Relaxed structures from a DFT study of these cases:
- bis(ethylcyclopentadienyl)ruthenium adsorbed on a full inhibitor layer of isopropanol (bound by iPrOH → C3H7O* + ½ H2; 3.8 per nm²) on bare Ru(0001)
- the reaction Ru(EtCp)2 → C14H17Ru* + H* (by C-H scission; Ru(EtCp)2 = bis(ethylcyclopentadienyl)ruthenium) at a full inhibitor layer of isopropanol (bound by iPrOH → C3H7O* + ½ H2; 3.8 per nm²) on bare Ru(0001)
- the reaction [C3H7O]* + Ru(EtCp)2 → EtCp* + [C3H7O]Ru(EtCp) (Ru(EtCp)2 = bis(ethylcyclopentadienyl)ruthenium) at a full inhibitor layer of isopropanol (bound by iPrOH → C3H7O* + ½ H2; 3.8 per nm²) on bare Ru(0001)
- bis(ethylcyclopentadienyl)ruthenium adsorbed on a full inhibitor layer of isopropanol (bound by iPrOH → C3H7O* + ½ H2; 3.8 per nm²), less one molecule per cell, on bare Ru(0001)
- the reaction Ru(EtCp)2 → C14H17Ru* + H* (by C-H scission; Ru(EtCp)2 = bis(ethylcyclopentadienyl)ruthenium) at a full inhibitor layer of isopropanol (bound by iPrOH → C3H7O* + ½ H2; 3.8 per nm²), less one molecule per cell, on bare Ru(0001)

They can include metastable forms and reference structures, such as a clean host or a free molecule. Learned potentials proposed many of the starting structures, and made any amorphous part.

A slab (C29H53O5Ru101), relaxed in r2SCAN+rVV10 with the first 50 atoms held:
188
Lattice="13.485 0 0 -6.7425 11.6784 0 0 0 27.5" pbc="T T F"
Ru 0 1.557 6
Ru 2.697 1.557 6
Ru 5.394 1.557 6
Ru 8.091 1.557 6
Ru 10.788 1.557 6
Ru -1.349 3.893 6
Ru 1.348 3.893 6
Ru 4.045 3.893 6
Ru 6.742 3.893 6
Ru 9.439 3.893 6
Ru -2.697 6.229 6
Ru 0 6.229 6
Ru 2.697 6.229 6
Ru 5.394 6.229 6
Ru 8.091 6.229 6
Ru -4.046 8.564 6
Ru -1.349 8.564 6
Ru 1.348 8.564 6
Ru 4.045 8.564 6
Ru 6.742 8.564 6
Ru -5.394 10.9 6
Ru -2.697 10.9 6
Ru 0 10.9 6
Ru 2.697 10.9 6
Ru 5.394 10.9 6
Ru 1.348 0.779 8.126
Ru 4.045 0.779 8.126
Ru 6.742 0.779 8.126
Ru 9.439 0.779 8.126
Ru 12.136 0.779 8.126
Ru 0 3.114 8.126
Ru 2.697 3.114 8.126
Ru 5.394 3.114 8.126
Ru 8.091 3.114 8.126
Ru 10.788 3.114 8.126
Ru -1.349 5.45 8.126
Ru 1.348 5.45 8.126
Ru 4.045 5.45 8.126
Ru 6.742 5.45 8.126
Ru 9.439 5.45 8.126
Ru -2.697 7.786 8.126
Ru 0 7.786 8.126
Ru 2.697 7.786 8.126
Ru 5.394 7.786 8.126
Ru 8.091 7.786 8.126
Ru -4.046 10.121 8.126
Ru -1.349 10.121 8.126
Ru 1.348 10.121 8.126
Ru 4.045 10.121 8.126
Ru 6.742 10.121 8.126
Ru 10.787 1.561 10.216
Ru 1.36 3.904 10.215
Ru 6.739 3.897 10.245
Ru -2.701 6.236 10.25
Ru 4.047 8.553 10.211
Ru -5.382 10.897 10.213
Ru -0.01 10.898 10.22
Ru 0.008 1.56 10.27
Ru 2.697 1.566 10.259
Ru 5.407 1.562 10.253
Ru 8.084 1.555 10.257
Ru -1.35 3.893 10.278
Ru 4.046 3.878 10.257
Ru 9.441 3.898 10.259
Ru 0.004 6.23 10.26
Ru 2.685 6.241 10.272
Ru 5.408 6.235 10.256
Ru 8.097 6.22 10.254
Ru -4.036 8.566 10.276
Ru -1.357 8.564 10.271
Ru 1.353 8.56 10.28
Ru 6.739 8.552 10.261
Ru -2.695 10.884 10.273
Ru 2.692 10.899 10.272
Ru 5.393 10.898 10.261
Ru 1.348 0.736 12.306
Ru 4.048 0.833 12.277
Ru 6.747 0.775 12.324
Ru 9.482 0.793 12.309
Ru 12.096 0.796 12.296
Ru 0.066 3.129 12.296
Ru 2.702 3.112 12.328
Ru 5.409 3.123 12.304
Ru 8.035 3.128 12.282
Ru 10.779 3.072 12.299
Ru 1.37 5.448 12.331
Ru 4.095 5.426 12.274
Ru 6.735 5.443 12.302
Ru 9.416 5.433 12.303
Ru -1.385 5.454 12.311
Ru 8.063 7.743 12.281
Ru -2.717 7.799 12.333
Ru 0.056 7.761 12.289
Ru 2.699 7.789 12.347
Ru 5.416 7.781 12.34
Ru -4.051 10.127 12.339
Ru -1.341 10.134 12.333
Ru 4.055 10.067 12.295
Ru 6.786 10.143 12.292
Ru 1.299 10.152 12.314
O 4.094 8.584 13.837
O 10.817 1.492 13.878
O 1.487 3.968 13.907
O -5.466 10.917 13.855
O -0.074 10.979 13.887
H -0.914 4.602 14.633
H -0.774 7.322 14.619
C -1.751 5.286 14.682
H 7.59 6.548 14.741
C -1.682 6.736 14.671
C 10.374 4.924 14.994
C -2.997 7.233 15.003
H 4.816 0.771 15.106
H 3.488 2.721 15.115
H 10 3.917 15.061
H 3.941 4.421 15.082
H 2.047 6.197 15.077
H -3.263 8.272 15.104
H 6.355 1.627 15.183
H -0.538 1.872 15.246
H 7.595 4.123 15.158
C 9.605 6.112 15.215
H 7.232 8.911 15.219
H 2.553 10.136 15.225
C -5.799 11.007 15.248
H 11.149 0.066 15.277
H 8.788 1.031 15.311
C 10.925 1.142 15.268
C 1.82 4.089 15.31
C 4.21 8.78 15.258
C -0.23 11.152 15.308
H 6.656 11.38 15.28
H 1.842 1.268 15.386
H 5.636 7.186 15.421
H 4.958 9.574 15.385
H -1.936 9.87 15.386
C 5.798 0.779 15.59
C 3.265 3.696 15.551
C 8.162 6.164 15.604
H 2.116 8.475 15.646
H -0.4 9.041 15.709
H 0.779 11.188 15.731
H 1.157 3.39 15.839
C 1.56 5.508 15.775
H 0.499 5.745 15.809
H 3.982 6.71 15.808
C 2.872 9.252 15.785
C 1.871 0.316 15.917
C 12.072 1.906 15.902
C 4.714 7.51 15.907
C 7.739 9.63 15.867
C -0.963 9.959 15.878
H -3.846 11.618 15.892
C 9.596 1.37 15.962
C 7.589 4.814 16.008
H -4.71 9.312 16
H -1.681 2.95 16.077
H 9.43 2.424 16.19
H 6.55 4.919 16.328
H 8.033 6.895 16.406
H 3.471 3.664 16.625
H 5.662 0.919 16.666
Ru -2.25 6.027 16.683
H 8.161 4.365 16.825
H 1.975 5.661 16.776
H 2.938 9.504 16.847
H 7.253 9.629 16.847
H 9.554 0.812 16.901
H 12.34 1.461 16.865
H 1.582 0.478 16.959
H 4.911 7.678 16.969
H -1.115 10.078 16.954
H -0.247 4.373 18.003
H 0.145 7.048 18.006
H -4.73 8.209 18.126
C -0.992 5.126 18.215
C -0.785 6.54 18.213
C -2.363 4.885 18.531
C -2.028 7.163 18.535
H 10.651 3.915 18.613
H 8.394 5.716 18.582
H -2.196 8.226 18.611
C -3.015 6.146 18.737
C 8.594 7.794 19.122
C 9.056 6.345 19.184
H 7.532 7.875 19.356
H -4.344 8.416 19.834
H 8.964 5.978 20.213

A slab (C29H53O5Ru101), relaxed in r2SCAN+rVV10 with the first 50 atoms held:
188
Lattice="13.485 0 0 -6.7425 11.6784 0 0 0 27.5" pbc="T T F"
Ru 0 1.557 6
Ru 2.697 1.557 6
Ru 5.394 1.557 6
Ru 8.091 1.557 6
Ru 10.788 1.557 6
Ru -1.349 3.893 6
Ru 1.348 3.893 6
Ru 4.045 3.893 6
Ru 6.742 3.893 6
Ru 9.439 3.893 6
Ru -2.697 6.229 6
Ru 0 6.229 6
Ru 2.697 6.229 6
Ru 5.394 6.229 6
Ru 8.091 6.229 6
Ru -4.046 8.564 6
Ru -1.349 8.564 6
Ru 1.348 8.564 6
Ru 4.045 8.564 6
Ru 6.742 8.564 6
Ru -5.394 10.9 6
Ru -2.697 10.9 6
Ru 0 10.9 6
Ru 2.697 10.9 6
Ru 5.394 10.9 6
Ru 1.348 0.779 8.126
Ru 4.045 0.779 8.126
Ru 6.742 0.779 8.126
Ru 9.439 0.779 8.126
Ru 12.136 0.779 8.126
Ru 0 3.114 8.126
Ru 2.697 3.114 8.126
Ru 5.394 3.114 8.126
Ru 8.091 3.114 8.126
Ru 10.788 3.114 8.126
Ru -1.349 5.45 8.126
Ru 1.348 5.45 8.126
Ru 4.045 5.45 8.126
Ru 6.742 5.45 8.126
Ru 9.439 5.45 8.126
Ru -2.697 7.786 8.126
Ru 0 7.786 8.126
Ru 2.697 7.786 8.126
Ru 5.394 7.786 8.126
Ru 8.091 7.786 8.126
Ru -4.046 10.121 8.126
Ru -1.349 10.121 8.126
Ru 1.348 10.121 8.126
Ru 4.045 10.121 8.126
Ru 6.742 10.121 8.126
Ru 10.788 1.55 10.239
Ru 5.407 1.569 10.249
Ru -1.342 3.879 10.25
Ru 1.352 3.893 10.218
Ru -2.702 6.233 10.241
Ru 4.049 8.549 10.221
Ru -4.052 8.562 10.234
Ru -5.383 10.907 10.248
Ru 0 10.908 10.222
Ru 0.003 1.554 10.257
Ru 2.7 1.559 10.257
Ru 8.098 1.567 10.299
Ru 4.054 3.877 10.258
Ru 6.748 3.893 10.262
Ru 9.443 3.896 10.263
Ru 0.012 6.23 10.266
Ru 2.674 6.222 10.264
Ru 5.409 6.236 10.263
Ru 8.085 6.221 10.254
Ru 6.742 8.548 10.258
Ru -1.355 8.567 10.251
Ru 1.341 8.564 10.258
Ru -2.701 10.893 10.262
Ru 2.687 10.899 10.271
Ru 5.393 10.908 10.266
Ru 1.35 0.75 12.288
Ru 4.006 0.793 12.287
Ru 6.727 0.754 12.31
Ru 12.103 0.781 12.339
Ru 0.041 3.118 12.304
Ru 2.699 3.111 12.329
Ru 5.361 3.118 12.298
Ru 10.83 3.109 12.281
Ru 1.344 5.428 12.335
Ru 4.078 5.42 12.275
Ru -1.378 5.464 12.314
Ru 6.726 5.484 12.304
Ru 9.44 5.557 12.324
Ru -2.67 7.774 12.281
Ru 0.004 7.757 12.29
Ru 2.697 7.781 12.292
Ru 5.365 7.768 12.326
Ru -4.072 10.09 12.336
Ru -1.325 10.131 12.302
Ru 1.294 10.135 12.31
Ru 4.035 10.059 12.272
Ru 6.745 10.161 12.273
Ru 9.521 0.755 12.351
Ru 8.117 7.821 12.352
Ru 8.1 3.135 12.477
H 6.97 2.862 13.851
O 1.398 3.783 13.917
O 3.952 8.357 13.885
O -0.12 10.95 13.876
O 10.926 0.754 14.088
O -4.713 8.979 14.052
Ru 9.704 4.08 14.357
H -1.003 5.501 14.435
H 7.071 10.119 14.443
C 7.73 3.336 14.71
H 3.628 5.86 14.742
H 4.731 10.521 14.666
H 4.318 0.097 14.827
H -1.172 2.793 14.78
H 3.046 1.95 14.89
H 6.879 5.414 14.941
C -1.778 4.945 14.981
H 1.671 7.357 15.036
C 7.892 9.581 14.994
C 4.462 11.488 15.124
H 5.525 1.365 15.158
C -1.808 3.535 15.234
H 5.251 6.427 15.152
H -2.398 7.543 15.22
H 6.827 7.741 15.228
C 3.728 7.941 15.242
H -1.937 9.449 15.201
H -4.562 11.463 15.16
H -0.238 0.468 15.281
C 1.518 3.399 15.314
H 1.9 9.079 15.328
C -0.492 11.005 15.267
H 3.68 3.513 15.416
C 7.057 4.45 15.401
C 4.202 6.52 15.411
H -0.286 8.855 15.418
H 2.387 11.048 15.354
C 5.179 0.375 15.451
H 8.212 1.313 15.501
H 0.754 2.63 15.481
H -4.077 7.225 15.51
C 2.878 2.786 15.572
C 2.263 8.089 15.595
C 7.814 2.286 15.725
C -0.985 9.646 15.698
C -2.804 5.558 15.763
C -4.81 10.606 15.792
H 0.407 11.277 15.828
C 12.395 0.28 15.938
C -3.08 7.009 15.885
C 7.231 8.531 15.864
H 4.334 8.606 15.87
C 3.241 11.277 15.992
H 0.303 5.042 16.064
H 2.046 5.324 16.112
H -3.877 10.151 16.128
C 10.684 3.289 16.215
C 1.269 4.574 16.237
H 4.057 6.176 16.437
H 6.414 8.977 16.436
H 4.849 0.418 16.492
H 12.17 1.195 16.487
C 10.052 4.524 16.512
H 9.753 0.484 16.585
H 10.401 2.33 16.608
H 2.933 2.415 16.6
H 7.938 8.097 16.573
C 6.834 4.106 16.711
H 2.109 7.931 16.667
H 3.396 10.445 16.681
H -5.363 10.954 16.664
H 5.93 11.193 16.665
H -1.132 9.623 16.78
C 7.298 2.749 16.899
H 9.209 4.653 17.173
H 1.294 4.226 17.273
C -2.935 7.479 17.332
H 6.134 5.982 17.426
H -3.15 8.544 17.425
H 4.247 4.327 17.746
H -1.924 7.302 17.706
H 7.262 2.209 17.838
C 6.319 4.976 17.812
H -3.629 6.943 17.984
C 5.055 4.422 18.473
H 7.095 5.083 18.584
H 5.237 3.429 18.889
H 4.716 5.07 19.284

A slab (C29H53O5Ru101), relaxed in r2SCAN+rVV10 with the first 50 atoms held:
188
Lattice="13.485 0 0 -6.7425 11.6784 0 0 0 27.5" pbc="T T F"
Ru 0 1.557 6
Ru 2.697 1.557 6
Ru 5.394 1.557 6
Ru 8.091 1.557 6
Ru 10.788 1.557 6
Ru -1.349 3.893 6
Ru 1.348 3.893 6
Ru 4.045 3.893 6
Ru 6.742 3.893 6
Ru 9.439 3.893 6
Ru -2.697 6.229 6
Ru 0 6.229 6
Ru 2.697 6.229 6
Ru 5.394 6.229 6
Ru 8.091 6.229 6
Ru -4.046 8.564 6
Ru -1.349 8.564 6
Ru 1.348 8.564 6
Ru 4.045 8.564 6
Ru 6.742 8.564 6
Ru -5.394 10.9 6
Ru -2.697 10.9 6
Ru 0 10.9 6
Ru 2.697 10.9 6
Ru 5.394 10.9 6
Ru 1.348 0.779 8.126
Ru 4.045 0.779 8.126
Ru 6.742 0.779 8.126
Ru 9.439 0.779 8.126
Ru 12.136 0.779 8.126
Ru 0 3.114 8.126
Ru 2.697 3.114 8.126
Ru 5.394 3.114 8.126
Ru 8.091 3.114 8.126
Ru 10.788 3.114 8.126
Ru -1.349 5.45 8.126
Ru 1.348 5.45 8.126
Ru 4.045 5.45 8.126
Ru 6.742 5.45 8.126
Ru 9.439 5.45 8.126
Ru -2.697 7.786 8.126
Ru 0 7.786 8.126
Ru 2.697 7.786 8.126
Ru 5.394 7.786 8.126
Ru 8.091 7.786 8.126
Ru -4.046 10.121 8.126
Ru -1.349 10.121 8.126
Ru 1.348 10.121 8.126
Ru 4.045 10.121 8.126
Ru 6.742 10.121 8.126
Ru 5.4 1.565 10.243
Ru 1.347 3.894 10.213
Ru 4.049 3.878 10.249
Ru 9.441 3.899 10.242
Ru 0.016 6.237 10.246
Ru 4.048 8.549 10.222
Ru -4.055 8.563 10.24
Ru -5.381 10.906 10.246
Ru -0.002 10.904 10.216
Ru -0.001 1.548 10.253
Ru 2.7 1.555 10.254
Ru 8.096 1.558 10.285
Ru 10.787 1.559 10.253
Ru -1.344 3.898 10.257
Ru 6.737 3.894 10.255
Ru -2.693 6.233 10.25
Ru 2.679 6.223 10.26
Ru 5.41 6.233 10.26
Ru 8.09 6.221 10.269
Ru 6.742 8.544 10.257
Ru -1.359 8.562 10.256
Ru 1.345 8.565 10.256
Ru -2.702 10.895 10.259
Ru 2.69 10.902 10.272
Ru 5.391 10.903 10.264
Ru 1.348 0.749 12.288
Ru 6.719 0.739 12.295
Ru 3.997 0.791 12.289
Ru 9.522 0.754 12.349
Ru 12.107 0.755 12.333
Ru 0.048 3.11 12.277
Ru 2.703 3.102 12.327
Ru 5.339 3.12 12.29
Ru 10.761 3.137 12.286
Ru 4.075 5.418 12.271
Ru 6.718 5.481 12.3
Ru 9.442 5.451 12.317
Ru -2.685 7.786 12.285
Ru 0.009 7.792 12.306
Ru 2.709 7.782 12.293
Ru 5.375 7.76 12.33
Ru 8.096 7.825 12.34
Ru -4.07 10.09 12.335
Ru -1.327 10.126 12.305
Ru 1.288 10.131 12.308
Ru 4.034 10.056 12.275
Ru 6.748 10.156 12.265
Ru 8.077 3.137 12.396
Ru 1.37 5.409 12.365
Ru -1.393 5.452 12.429
H -0.003 6.263 13.344
H 6.854 2.679 13.716
O 1.403 3.773 13.874
O 3.995 8.359 13.882
O -0.108 10.987 13.874
O -4.705 8.979 14.028
O 10.956 0.704 14.09
H -1.303 2.704 14.325
C -1.937 4.88 14.339
H 7.079 10.067 14.509
C 7.581 3.189 14.556
Ru 9.503 3.983 14.611
H 4.756 10.491 14.728
C -1.842 3.513 14.807
H 3.659 5.908 14.842
H 4.41 0.25 14.904
H 6.788 5.258 14.881
H -2.178 7.561 14.869
C 7.941 9.564 15.017
H -0.131 0.427 15.121
H 2.977 2.047 15.129
H -3.883 7.304 15.113
H 1.713 7.48 15.087
H -4.544 11.467 15.115
H 5.651 1.483 15.219
C 4.548 11.488 15.15
H 8.494 1.312 15.259
C 1.398 3.497 15.297
C 7.295 4.392 15.293
H 5.282 6.456 15.285
H 6.951 7.689 15.302
C 3.787 8.007 15.261
H 2.002 9.204 15.287
H -1.839 9.543 15.321
C -0.401 11.102 15.279
H 0.629 2.729 15.444
C -2.655 5.582 15.39
C 5.296 0.494 15.505
C 8.172 2.305 15.516
C 4.224 6.581 15.502
C -2.905 7.042 15.511
H -0.183 8.963 15.5
H 3.539 3.664 15.561
C 2.329 8.217 15.61
H 2.491 11.093 15.611
C 2.74 2.934 15.718
H 0.124 5.204 15.661
C 12.549 0.292 15.846
H 4.418 8.685 15.849
C -0.872 9.761 15.778
C -4.739 10.609 15.765
H 0.533 11.386 15.775
C 7.377 8.484 15.918
H 1.834 5.468 16.038
H -3.778 10.178 16.047
C 11.018 3.394 16.086
C 1.023 4.743 16.07
C 3.405 11.363 16.137
H 12.386 1.24 16.357
C 10.54 4.664 16.45
H 4.035 6.287 16.538
H 4.998 0.522 16.557
H 8.156 8.061 16.553
H 6.595 8.891 16.564
H 6.119 11.238 16.593
H 9.98 0.62 16.673
H 10.906 2.495 16.667
C 7.381 4.086 16.709
H 2.167 8.122 16.688
H -5.244 10.951 16.668
H 2.714 2.659 16.776
C 7.898 2.816 16.835
H -0.981 9.777 16.864
H 3.62 10.583 16.871
C -2.785 7.508 16.96
H 0.834 4.484 17.115
H -2.957 8.578 17.05
H 9.998 4.887 17.355
H -1.796 7.285 17.368
H 7.609 5.979 17.62
H -3.524 7.012 17.593
H 5.99 5.355 17.681
H 8.146 2.314 17.761
C 7.039 5.055 17.789
C 7.287 4.542 19.2
H 8.339 4.288 19.35
H 6.699 3.644 19.399
H 7.014 5.294 19.942

A slab (C29H53O5Ru101), relaxed in r2SCAN+rVV10 with the first 50 atoms held:
188
Lattice="13.485 0 0 -6.7425 11.6784 0 0 0 27.5" pbc="T T F"
Ru 0 1.557 6
Ru 2.697 1.557 6
Ru 5.394 1.557 6
Ru 8.091 1.557 6
Ru 10.788 1.557 6
Ru -1.349 3.893 6
Ru 1.348 3.893 6
Ru 4.045 3.893 6
Ru 6.742 3.893 6
Ru 9.439 3.893 6
Ru -2.697 6.229 6
Ru 0 6.229 6
Ru 2.697 6.229 6
Ru 5.394 6.229 6
Ru 8.091 6.229 6
Ru -4.046 8.564 6
Ru -1.349 8.564 6
Ru 1.348 8.564 6
Ru 4.045 8.564 6
Ru 6.742 8.564 6
Ru -5.394 10.9 6
Ru -2.697 10.9 6
Ru 0 10.9 6
Ru 2.697 10.9 6
Ru 5.394 10.9 6
Ru 1.348 0.779 8.126
Ru 4.045 0.779 8.126
Ru 6.742 0.779 8.126
Ru 9.439 0.779 8.126
Ru 12.136 0.779 8.126
Ru 0 3.114 8.126
Ru 2.697 3.114 8.126
Ru 5.394 3.114 8.126
Ru 8.091 3.114 8.126
Ru 10.788 3.114 8.126
Ru -1.349 5.45 8.126
Ru 1.348 5.45 8.126
Ru 4.045 5.45 8.126
Ru 6.742 5.45 8.126
Ru 9.439 5.45 8.126
Ru -2.697 7.786 8.126
Ru 0 7.786 8.126
Ru 2.697 7.786 8.126
Ru 5.394 7.786 8.126
Ru 8.091 7.786 8.126
Ru -4.046 10.121 8.126
Ru -1.349 10.121 8.126
Ru 1.348 10.121 8.126
Ru 4.045 10.121 8.126
Ru 6.742 10.121 8.126
Ru 5.401 1.566 10.242
Ru 1.348 3.892 10.209
Ru 9.441 3.898 10.243
Ru -2.696 6.234 10.246
Ru 0.011 6.236 10.245
Ru -4.054 8.563 10.239
Ru 4.049 8.55 10.217
Ru -5.38 10.906 10.248
Ru -0.001 10.904 10.219
Ru 0 1.547 10.253
Ru 2.701 1.557 10.255
Ru 8.097 1.561 10.287
Ru 10.787 1.556 10.251
Ru -1.344 3.894 10.252
Ru 4.048 3.879 10.254
Ru 6.74 3.892 10.256
Ru 2.681 6.225 10.269
Ru 5.407 6.234 10.261
Ru 8.089 6.222 10.266
Ru 6.742 8.544 10.257
Ru -1.359 8.565 10.257
Ru 1.342 8.563 10.268
Ru -2.701 10.893 10.261
Ru 2.69 10.899 10.275
Ru 5.391 10.902 10.263
Ru 1.348 0.748 12.289
Ru 6.72 0.747 12.296
Ru 3.999 0.794 12.288
Ru 12.107 0.756 12.33
Ru 0.052 3.118 12.271
Ru 2.709 3.102 12.332
Ru 5.342 3.118 12.291
Ru 10.763 3.136 12.284
Ru 4.092 5.413 12.277
Ru 6.718 5.483 12.297
Ru 9.446 5.458 12.312
Ru -2.673 7.781 12.285
Ru -0.015 7.757 12.306
Ru 2.714 7.787 12.327
Ru 5.375 7.761 12.33
Ru 8.098 7.823 12.338
Ru -4.07 10.089 12.337
Ru -1.325 10.134 12.309
Ru 1.286 10.145 12.313
Ru 4.033 10.058 12.277
Ru 6.747 10.156 12.265
Ru 9.524 0.755 12.35
Ru 8.085 3.144 12.407
Ru 1.336 5.408 12.352
Ru -1.384 5.458 12.372
H 1.357 6.972 13.348
H 6.879 2.75 13.752
O 1.397 3.79 13.87
O 4.027 8.394 13.888
O -0.099 11.003 13.874
O -4.701 8.967 14.024
O 10.97 0.739 14.095
H -1.259 2.739 14.285
C -1.863 4.926 14.315
H 7.09 10.045 14.543
C 7.623 3.257 14.574
Ru 9.551 4.028 14.605
H 4.755 10.529 14.745
C -1.789 3.553 14.771
H 4.434 0.264 14.94
H 6.858 5.346 14.856
H 3.614 5.971 14.859
H -2.067 7.592 14.881
C 7.96 9.542 15.033
H -0.091 0.437 15.075
H -3.781 7.363 15.093
H -4.516 11.44 15.123
H 5.671 1.51 15.209
H 2.946 2.057 15.163
H 5.281 6.43 15.217
C 4.576 11.534 15.159
H 8.508 1.383 15.325
C 1.396 3.544 15.298
C 7.345 4.479 15.288
H 1.772 7.566 15.345
H 6.939 7.685 15.316
C 3.868 8.056 15.279
H 2.109 9.291 15.311
C -0.361 11.137 15.283
C -2.58 5.62 15.373
H -1.775 9.563 15.368
C 5.331 0.521 15.517
H 0.617 2.791 15.466
H 3.541 3.678 15.53
C 4.245 6.608 15.493
C -2.814 7.081 15.505
H -0.109 9.006 15.526
C 8.194 2.385 15.558
H 0.191 5.312 15.586
C 2.732 2.969 15.722
C 2.445 8.338 15.716
H 2.525 11.182 15.689
C 12.602 0.323 15.819
H 4.563 8.703 15.827
C -0.805 9.797 15.807
C -4.707 10.581 15.774
H 0.581 11.437 15.752
C 7.414 8.451 15.932
C 1.042 4.811 16.048
H -3.745 10.147 16.046
C 11.08 3.427 16.054
H 1.888 5.497 16.06
C 3.46 11.443 16.181
H 12.467 1.279 16.325
C 10.613 4.697 16.429
H 4.096 6.314 16.536
H 8.21 7.988 16.516
H 5.058 0.563 16.576
H 10.97 2.525 16.629
H 6.676 8.86 16.627
H 6.175 11.271 16.566
H 10.066 0.708 16.71
C 7.411 4.2 16.706
H -5.202 10.925 16.683
H 2.715 2.733 16.79
H 2.377 8.372 16.807
C 7.913 2.924 16.862
H -0.897 9.823 16.895
H 3.686 10.668 16.917
C -2.712 7.531 16.962
H 0.784 4.567 17.082
H -2.874 8.601 17.064
H 10.082 4.919 17.341
H 6.405 5.95 17.35
H -1.732 7.291 17.383
H -3.467 7.036 17.577
H 8.138 2.431 17.799
C 7.062 5.185 17.773
H 7.967 5.727 18.085
H 5.484 4.044 18.718
C 6.407 4.555 18.998
H 7.063 3.82 19.466
H 6.168 5.312 19.747

A slab (C15H35O5Ru100), relaxed in r2SCAN+rVV10 with the first 50 atoms held:
155
Lattice="13.485 0 0 -6.7425 11.6784 0 0 0 25" pbc="T T F"
Ru 0 1.557 6
Ru 2.697 1.557 6
Ru 5.394 1.557 6
Ru 8.091 1.557 6
Ru 10.788 1.557 6
Ru -1.349 3.893 6
Ru 1.348 3.893 6
Ru 4.045 3.893 6
Ru 6.742 3.893 6
Ru 9.439 3.893 6
Ru -2.697 6.229 6
Ru 0 6.229 6
Ru 2.697 6.229 6
Ru 5.394 6.229 6
Ru 8.091 6.229 6
Ru -4.046 8.564 6
Ru -1.349 8.564 6
Ru 1.348 8.564 6
Ru 4.045 8.564 6
Ru 6.742 8.564 6
Ru -5.394 10.9 6
Ru -2.697 10.9 6
Ru 0 10.9 6
Ru 2.697 10.9 6
Ru 5.394 10.9 6
Ru 1.348 0.779 8.126
Ru 4.045 0.779 8.126
Ru 6.742 0.779 8.126
Ru 9.439 0.779 8.126
Ru 12.136 0.779 8.126
Ru 0 3.114 8.126
Ru 2.697 3.114 8.126
Ru 5.394 3.114 8.126
Ru 8.091 3.114 8.126
Ru 10.788 3.114 8.126
Ru -1.349 5.45 8.126
Ru 1.348 5.45 8.126
Ru 4.045 5.45 8.126
Ru 6.742 5.45 8.126
Ru 9.439 5.45 8.126
Ru -2.697 7.786 8.126
Ru 0 7.786 8.126
Ru 2.697 7.786 8.126
Ru 5.394 7.786 8.126
Ru 8.091 7.786 8.126
Ru -4.046 10.121 8.126
Ru -1.349 10.121 8.126
Ru 1.348 10.121 8.126
Ru 4.045 10.121 8.126
Ru 6.742 10.121 8.126
Ru 10.787 1.562 10.207
Ru 1.356 3.899 10.216
Ru -4.05 8.565 10.231
Ru 4.053 8.556 10.216
Ru -5.379 10.905 10.247
Ru -0.002 10.9 10.213
Ru -0.009 1.555 10.27
Ru 2.704 1.565 10.253
Ru 5.402 1.563 10.257
Ru 8.085 1.559 10.26
Ru -1.356 3.889 10.271
Ru 4.047 3.88 10.262
Ru 6.739 3.904 10.256
Ru 9.449 3.899 10.263
Ru -2.702 6.237 10.257
Ru 0.01 6.229 10.255
Ru 2.683 6.236 10.274
Ru 5.411 6.234 10.257
Ru 8.09 6.227 10.257
Ru 6.748 8.544 10.263
Ru -1.355 8.566 10.261
Ru 1.355 8.565 10.265
Ru -2.7 10.9 10.263
Ru 2.691 10.902 10.272
Ru 5.391 10.917 10.268
Ru 1.345 0.747 12.296
Ru 4.002 0.811 12.29
Ru 6.743 0.782 12.325
Ru 9.475 0.801 12.297
Ru 12.144 0.777 12.349
Ru 0.052 3.14 12.302
Ru 2.713 3.102 12.337
Ru 5.406 3.125 12.309
Ru 8.043 3.143 12.291
Ru 10.786 3.135 12.349
Ru 4.096 5.425 12.281
Ru 9.463 5.421 12.307
Ru -1.393 5.475 12.297
Ru 1.351 5.46 12.347
Ru 6.754 5.457 12.311
Ru 0.021 7.729 12.295
Ru -2.664 7.782 12.294
Ru 2.705 7.792 12.334
Ru 5.39 7.777 12.327
Ru 8.126 7.811 12.337
Ru -4.068 10.102 12.343
Ru -1.332 10.131 12.301
Ru 4.043 10.078 12.297
Ru 1.297 10.155 12.31
Ru 6.739 10.176 12.271
O 10.753 1.55 13.815
O 1.389 3.881 13.823
O 4.078 8.579 13.828
O -0.086 10.936 13.844
O -4.561 8.882 14.008
H 7.107 9.635 14.648
H 4.538 0.266 15.1
C 8.071 9.283 15.083
H 8.499 1.79 15.162
H -1.838 9.443 15.233
H 2.718 10.298 15.202
H -4.601 11.272 15.163
H 5.912 1.37 15.291
C 10.629 1.49 15.252
H 3.31 2.783 15.324
C 1.433 3.832 15.269
H 7.392 7.262 15.341
C 4.106 8.661 15.265
H -0.202 8.793 15.349
C -0.31 10.951 15.27
H 9.437 3.274 15.392
H 3.471 4.54 15.362
H -0.296 5.112 15.407
H 5.119 6.762 15.405
H 10.551 0.423 15.494
H -0.731 1.499 15.509
H 0.887 2.926 15.548
H 1.245 5.962 15.5
H 1.979 8.719 15.485
H 4.985 9.271 15.512
C 5.496 0.412 15.613
H -1.487 3.107 15.56
H 3.357 6.689 15.566
C 9.37 2.217 15.668
C 2.871 3.702 15.722
C 2.841 9.347 15.726
C -0.855 9.601 15.687
H 0.672 11.126 15.728
C 0.72 5.053 15.807
C 4.246 7.265 15.826
C -4.79 10.435 15.843
C 11.886 2.062 15.861
C 7.811 8.067 15.949
H -3.843 10.128 16.293
H 8.752 7.717 16.38
H -5.462 10.774 16.636
H 5.313 0.444 16.69
H 9.223 2.142 16.748
H 2.92 3.674 16.813
H 7.118 8.303 16.76
H -0.951 9.548 16.774
H 2.861 9.526 16.803
H 0.67 5.017 16.898
H 4.341 7.292 16.914
H 11.845 2.008 16.951
